Relaxed structures from a DFT study of interstitial H at the (011) twin boundary in MnP-type NiSi

They can include metastable forms and reference structures, such as a clean host or a free molecule. Learned potentials proposed many of the starting structures, and made any amorphous part.

A periodic cell (HNi80Si80), relaxed in r2SCAN with the first 24 atoms held:
161
Lattice="5.111 6.4961 0 -5.111 6.4961 0 0 0 28.746" pbc="T T T"
Ni 1.278 2.086 0
Ni -1.278 2.733 0
Ni -1.278 5.334 0
Ni 3.833 5.334 0
Ni -3.833 5.981 0
Ni 1.278 5.981 0
Ni 1.278 8.582 0
Ni -1.278 9.229 0
Si -0.401 0.762 0.951
Si 0.401 4.01 0.951
Si -0.401 7.258 0.951
Si 0.401 10.507 0.951
Si -2.846 5.54 1.96
Si 2.265 5.54 1.96
Si -2.265 8.788 1.96
Si 2.846 8.788 1.96
Si -0.291 2.292 26.787
Si 0.291 5.54 26.787
Si -0.291 8.788 26.787
Si 0.291 12.036 26.787
Si -2.956 4.011 27.796
Si 2.155 4.01 27.796
Si -2.155 7.258 27.796
Si 2.956 7.258 27.796
Ni -1.22 4.212 2.68
Ni -3.895 7.461 2.681
Ni 1.216 7.461 2.68
Ni -1.22 10.708 2.681
Ni 1.313 3.665 3.066
Ni -1.32 6.913 3.067
Ni 3.791 6.913 3.067
Ni 1.313 10.161 3.068
Si -0.351 2.345 3.834
Si 0.342 5.594 3.834
Si -0.35 8.841 3.836
Si 0.34 12.09 3.833
Si -2.192 3.993 4.781
Si 2.917 3.991 4.782
Si -2.932 7.24 4.783
Si 2.178 7.241 4.782
Ni 1.23 2.695 5.577
Ni -1.248 5.942 5.577
Ni 3.859 5.943 5.577
Ni 1.234 9.191 5.578
Ni -1.327 2.108 5.914
Ni -3.805 5.355 5.909
Ni 1.308 5.356 5.913
Ni -1.327 8.603 5.915
Si 0.348 0.806 6.686
Si -0.376 4.056 6.69
Si 0.356 7.305 6.69
Si -0.379 10.553 6.685
Si -2.205 5.689 7.65
Si 2.905 5.693 7.656
Si -2.937 8.933 7.652
Si 2.19 8.939 7.654
Ni 1.225 4.382 8.424
Ni -1.256 7.637 8.422
Ni 3.861 7.635 8.443
Ni 1.222 10.89 8.408
Ni -1.324 3.805 8.774
Ni -3.82 7.048 8.763
Ni 1.306 7.054 8.772
Ni -1.34 10.302 8.762
Si -0.371 5.753 9.547
Si 0.35 9.015 9.529
Si 0.353 2.503 9.584
Si -0.383 12.24 9.57
Si -2.94 4.131 10.499
Si 2.174 4.165 10.515
Si -2.275 7.408 10.484
Si 2.895 7.389 10.531
Ni -1.262 2.821 11.306
Ni -3.896 6.066 11.302
Ni 1.227 6.085 11.312
Ni -1.27 9.352 11.266
Ni -1.376 5.484 11.607
Ni 1.306 8.768 11.612
Ni 1.316 2.298 11.698
Ni 3.77 5.52 11.677
Si -0.424 7.454 12.194
Si -0.305 0.949 12.42
Si 0.269 4.216 12.415
Si 0.288 10.675 12.414
Si -2.944 5.717 13.408
Si 2.18 5.742 13.446
Si 2.91 8.934 13.425
Si -2.145 8.998 13.412
H 0.221 6.957 13.776
Ni -1.253 7.051 14.326
Ni 1.281 3.755 14.366
Ni -1.283 4.387 14.359
Ni 3.85 7.007 14.398
Ni -3.824 7.643 14.36
Ni 1.289 10.237 14.377
Ni -1.261 10.9 14.386
Ni 1.363 7.607 14.695
Si -0.383 2.474 15.335
Si 0.425 12.22 15.332
Si 0.36 5.628 15.406
Si -0.389 9.001 15.386
Si -2.827 4.169 16.343
Si 2.302 4.163 16.334
Si -2.225 7.411 16.334
Si 2.935 7.434 16.421
Ni 1.25 2.251 17.078
Ni -1.216 5.477 17.142
Ni 3.923 5.492 17.098
Ni 1.243 8.746 17.104
Ni -3.768 6.052 17.45
Ni 1.332 6.061 17.449
Ni -1.287 2.811 17.476
Ni -1.3 9.301 17.483
Si -0.31 0.877 18.246
Si 0.386 4.121 18.237
Si -0.341 7.366 18.242
Si 0.378 10.616 18.241
Si -2.184 5.731 19.212
Si 2.935 5.732 19.183
Si -2.911 8.979 19.188
Si 2.208 8.981 19.195
Ni -1.222 3.786 19.983
Ni -3.858 7.032 19.988
Ni 1.257 7.033 19.976
Ni -1.227 10.281 19.979
Ni 1.333 4.369 20.322
Ni -1.307 7.621 20.323
Ni 3.811 7.614 20.324
Ni 1.329 10.862 20.33
Si 0.375 2.425 21.096
Si -0.346 5.674 21.095
Si 0.373 8.917 21.093
Si -0.35 12.164 21.096
Si -2.178 4.046 22.061
Si 2.929 4.042 22.059
Si -2.908 7.291 22.065
Si 2.201 7.292 22.058
Ni -1.229 2.097 22.834
Ni -3.863 5.342 22.838
Ni 1.249 5.344 22.836
Ni -1.229 8.593 22.835
Ni 1.322 2.683 23.173
Ni -1.304 5.931 23.172
Ni 3.803 5.932 23.168
Ni 1.323 9.18 23.168
Si 0.375 0.734 23.965
Si -0.362 3.982 23.967
Si 0.377 7.231 23.965
Si -0.363 10.478 23.964
Si -2.896 5.591 24.915
Si 2.214 5.59 24.915
Si -2.204 8.838 24.913
Si 2.906 8.838 24.912
Ni 1.243 3.662 25.681
Ni -1.236 6.91 25.681
Ni 3.875 6.91 25.681
Ni 1.243 10.158 25.68
Ni -1.335 4.21 26.067
Ni -3.772 7.46 26.066
Ni 1.34 7.46 26.067
Ni -1.335 10.707 26.064

A slab (HNi80Si80), relaxed in r2SCAN with the first 24 atoms held:
161
Lattice="5.111 6.4961 0 -5.111 6.4961 0 0 0 40.47" pbc="T T F"
Si -0.293 2.347 19.711
Si 0.298 5.595 19.711
Si -0.293 8.843 19.711
Si 0.298 12.091 19.711
Si -2.95 4.055 20.719
Si 2.161 4.055 20.719
Si -2.156 7.303 20.719
Si 2.955 7.303 20.719
Ni 1.278 2.13 21.662
Ni -1.276 2.772 21.68
Ni -1.273 5.379 21.662
Ni 3.838 5.378 21.662
Ni -3.829 6.02 21.68
Ni 1.282 6.02 21.68
Ni 1.278 8.627 21.662
Ni -1.276 9.268 21.68
Si -0.399 0.802 22.62
Si 0.404 4.05 22.62
Si -0.399 7.298 22.62
Si 0.404 10.546 22.62
Si -2.842 5.568 23.636
Si 2.269 5.568 23.636
Si -2.263 8.816 23.636
Si 2.848 8.816 23.636
H -3.422 5.741 5.003
Si -2.958 5.749 6.419
Si 2.152 5.712 6.527
Si -2.173 8.929 6.517
Si 2.952 8.963 6.511
Ni 1.277 3.76 7.283
Ni -1.292 7.011 7.298
Ni 3.831 7.015 7.295
Ni 1.28 10.236 7.325
Ni -1.376 4.405 7.452
Ni 1.343 7.639 7.533
Ni -1.346 10.888 7.499
Ni -3.778 7.655 7.561
Si -0.372 2.486 8.224
Si 0.327 5.695 8.202
Si -0.363 8.949 8.222
Si 0.367 12.189 8.162
Si -2.866 4.2 9.275
Si 2.228 4.218 9.256
Si -2.213 7.482 9.278
Si 2.891 7.47 9.272
Ni 1.225 2.292 10.024
Ni -1.228 5.535 10.022
Ni 3.883 5.532 10.019
Ni 1.231 8.784 10.036
Ni -3.799 6.108 10.295
Ni 1.308 6.107 10.339
Ni -1.305 2.848 10.383
Ni -1.305 9.362 10.361
Si -0.344 0.909 11.13
Si 0.354 4.177 11.13
Si -0.356 7.417 11.138
Si 0.363 10.682 11.137
Si -2.203 5.799 12.086
Si 2.911 5.804 12.085
Si -2.914 9.057 12.093
Si 2.193 9.059 12.105
Ni -1.237 3.86 12.894
Ni -3.866 7.107 12.877
Ni 1.24 7.11 12.886
Ni -1.238 10.36 12.883
Ni 1.316 4.451 13.207
Ni -1.319 7.694 13.215
Ni 3.8 7.695 13.204
Ni 1.318 10.941 13.227
Si 0.367 2.504 13.998
Si -0.365 5.75 13.997
Si 0.361 8.995 14.002
Si -0.361 12.247 13.997
Si -2.193 4.116 14.971
Si 2.914 4.114 14.961
Si -2.916 7.359 14.963
Si 2.199 7.362 14.963
Ni -1.236 2.169 15.737
Ni -3.873 5.416 15.744
Ni 1.239 5.418 15.736
Ni -1.239 8.665 15.738
Ni 1.316 2.748 16.086
Ni -1.314 6 16.085
Ni 3.798 5.998 16.082
Ni 1.315 9.246 16.087
Si 0.368 0.802 16.878
Si -0.363 4.051 16.877
Si 0.368 7.3 16.877
Si -0.367 10.546 16.877
Si -2.903 5.648 17.828
Si 2.208 5.647 17.824
Si -2.204 8.895 17.826
Si 2.908 8.896 17.825
Ni 1.243 3.717 18.601
Ni -1.238 6.964 18.601
Ni 3.873 6.965 18.601
Ni 1.242 10.213 18.601
Ni -1.333 4.27 18.979
Ni -3.772 7.518 18.98
Ni 1.338 7.518 18.978
Ni -1.334 10.766 18.978
Ni -1.215 4.238 24.355
Ni -3.89 7.486 24.355
Ni 1.221 7.486 24.355
Ni -1.215 10.735 24.355
Ni 1.318 3.692 24.743
Ni -1.312 6.94 24.743
Ni 3.799 6.94 24.744
Ni 1.318 10.188 24.743
Si -0.339 2.37 25.516
Si 0.346 5.619 25.516
Si -0.34 8.867 25.516
Si 0.346 12.115 25.516
Si -2.186 4.018 26.464
Si 2.925 4.018 26.464
Si -2.919 7.266 26.464
Si 2.192 7.266 26.465
Ni 1.244 2.715 27.267
Ni -1.238 5.963 27.267
Ni 3.873 5.963 27.267
Ni 1.244 9.211 27.267
Ni -1.315 2.132 27.596
Ni -3.79 5.38 27.596
Ni 1.321 5.38 27.596
Ni -1.315 8.628 27.596
Si 0.357 0.826 28.377
Si -0.351 4.075 28.377
Si 0.357 7.323 28.377
Si -0.351 10.571 28.377
Si -2.192 5.675 29.346
Si 2.919 5.676 29.346
Si -2.913 8.923 29.346
Si 2.198 8.923 29.346
Ni 1.252 4.366 30.132
Ni -1.246 7.614 30.131
Ni 3.865 7.614 30.132
Ni 1.252 10.862 30.131
Ni -1.32 3.785 30.439
Ni -3.785 7.033 30.44
Ni 1.326 7.033 30.439
Ni -1.32 10.281 30.44
Si 0.34 2.473 31.212
Si -0.334 5.721 31.211
Si 0.339 8.969 31.212
Si -0.333 12.217 31.211
Si -2.898 3.956 32.262
Si 2.213 3.956 32.263
Si -2.207 7.204 32.263
Si 2.904 7.204 32.263
Ni -1.206 2.644 32.955
Ni -3.899 5.892 32.955
Ni 1.212 5.892 32.955
Ni -1.206 9.14 32.955
Ni 1.279 2.009 33.191
Ni -1.273 5.257 33.191
Ni 3.839 5.257 33.191
Ni 1.279 8.506 33.191
Si -0.4 0.708 33.966
Si 0.406 3.955 33.966
Si -0.4 7.203 33.966
Si 0.406 10.452 33.967

A slab (HNi80Si80), relaxed in r2SCAN with the first 24 atoms held:
161
Lattice="5.111 6.4961 0 -5.111 6.4961 0 0 0 40.47" pbc="T T F"
Si -0.293 2.347 19.711
Si 0.298 5.595 19.711
Si -0.293 8.843 19.711
Si 0.298 12.091 19.711
Si -2.95 4.055 20.719
Si 2.161 4.055 20.719
Si -2.156 7.303 20.719
Si 2.955 7.303 20.719
Ni 1.278 2.13 21.662
Ni -1.276 2.772 21.68
Ni -1.273 5.379 21.662
Ni 3.838 5.378 21.662
Ni -3.829 6.02 21.68
Ni 1.282 6.02 21.68
Ni 1.278 8.627 21.662
Ni -1.276 9.268 21.68
Si -0.399 0.802 22.62
Si 0.404 4.05 22.62
Si -0.399 7.298 22.62
Si 0.404 10.546 22.62
Si -2.842 5.568 23.636
Si 2.269 5.568 23.636
Si -2.263 8.816 23.636
Si 2.848 8.816 23.636
Si -2.957 5.706 6.502
Si 2.155 5.706 6.502
Si -2.151 8.955 6.503
Si 2.961 8.955 6.503
Ni 1.283 3.76 7.286
Ni -1.279 7.008 7.285
Ni 3.833 7.008 7.285
Ni 1.283 10.256 7.285
Ni -1.343 4.396 7.514
Ni -3.764 7.644 7.513
Ni 1.348 7.644 7.513
Ni -1.343 10.893 7.514
Si -0.347 2.459 8.211
Si 0.352 5.707 8.211
Si -0.347 8.955 8.211
Si 0.352 12.203 8.212
Si -2.886 4.22 9.261
Si 2.225 4.22 9.261
Si -2.221 7.468 9.261
Si 2.89 7.468 9.261
Ni 1.233 2.286 10.027
Ni -1.228 5.534 10.027
Ni 3.883 5.534 10.028
Ni 1.233 8.782 10.027
Ni -1.305 2.861 10.345
Ni -3.801 6.11 10.345
Ni 1.31 6.11 10.346
Ni -1.305 9.358 10.345
Si -0.355 0.925 11.13
Si 0.36 4.173 11.129
Si -0.355 7.421 11.13
Si 0.36 10.669 11.13
Si -2.197 5.813 12.094
Si 2.914 5.814 12.094
Si -2.909 9.061 12.093
Si 2.202 9.061 12.093
Ni -1.236 3.87 12.882
Ni -3.87 7.118 12.882
Ni 1.241 7.118 12.882
Ni -1.237 10.366 12.882
Ni 1.318 4.455 13.209
Ni -1.314 7.703 13.209
Ni 3.797 7.703 13.209
Ni 1.318 10.951 13.209
Si 0.365 2.511 13.999
Si -0.36 5.758 13.999
Si 0.365 9.007 13.999
Si -0.36 12.254 13.999
Si -2.195 4.117 14.962
Si 2.916 4.117 14.962
Si -2.912 7.365 14.963
Si 2.199 7.365 14.963
Ni -1.236 2.172 15.738
Ni -3.87 5.42 15.738
Ni 1.241 5.42 15.738
Ni -1.236 8.668 15.738
Ni 1.317 2.752 16.087
Ni -1.312 6 16.086
Ni 3.799 6 16.086
Ni 1.317 9.248 16.086
Si 0.368 0.805 16.877
Si -0.364 4.053 16.877
Si 0.368 7.302 16.876
Si -0.364 10.549 16.876
Si -2.904 5.648 17.825
Si 2.207 5.649 17.826
Si -2.202 8.897 17.826
Si 2.909 8.897 17.826
Ni 1.243 3.717 18.602
Ni -1.238 6.965 18.602
Ni 3.873 6.965 18.601
Ni 1.242 10.213 18.601
Ni -1.334 4.271 18.978
Ni -3.772 7.519 18.978
Ni 1.339 7.519 18.977
Ni -1.334 10.767 18.977
Ni -1.214 4.237 24.354
Ni -3.89 7.486 24.354
Ni 1.221 7.486 24.356
Ni -1.215 10.735 24.354
Ni 1.318 3.692 24.744
Ni -1.312 6.94 24.746
Ni 3.798 6.939 24.741
Ni 1.32 10.189 24.745
Si -0.338 2.368 25.515
Si 0.345 5.618 25.517
Si -0.339 8.868 25.513
Si 0.343 12.115 25.512
Si -2.176 4.01 26.464
Si 2.926 4.015 26.464
Si -2.922 7.26 26.463
Si 2.195 7.264 26.464
Ni 1.243 2.712 27.266
Ni -1.238 5.957 27.271
Ni 3.874 5.96 27.271
Ni 1.247 9.21 27.265
Ni -1.308 2.126 27.598
Ni -3.789 5.368 27.583
Ni 1.321 5.374 27.597
Ni -1.318 8.625 27.588
Si 0.373 0.82 28.371
Si -0.345 4.068 28.395
Si 0.363 7.323 28.362
Si -0.357 10.565 28.375
Si -2.202 5.67 29.341
Si 2.918 5.663 29.349
Si -2.918 8.928 29.349
Si 2.208 8.921 29.34
Ni -1.24 7.616 30.094
Ni 3.87 7.604 30.107
Ni 1.247 10.852 30.113
Ni 1.256 4.358 30.164
Ni -3.782 7.036 30.45
Ni 1.331 7.037 30.425
Ni -1.319 10.283 30.446
Ni -1.321 3.788 30.459
Si 0.324 2.452 31.244
Si -0.337 5.735 31.19
Si 0.335 8.966 31.208
Si -0.316 12.217 31.231
Si -2.194 7.238 32.219
Si 2.915 7.223 32.225
Si 2.219 3.946 32.296
Si -2.914 3.992 32.261
Ni 1.214 5.9 32.913
Ni -1.227 2.665 32.97
Ni -3.887 5.934 33.005
Ni -1.193 9.155 32.971
Ni 1.263 1.994 33.246
Ni -1.274 5.282 33.167
Ni 3.837 5.289 33.194
Ni 1.286 8.53 33.181
Si -0.38 7.211 33.945
Si 0.38 3.965 33.953
Si 0.407 10.492 33.979
H -3.887 7.153 34.206
Si 4.502 7.258 34.178
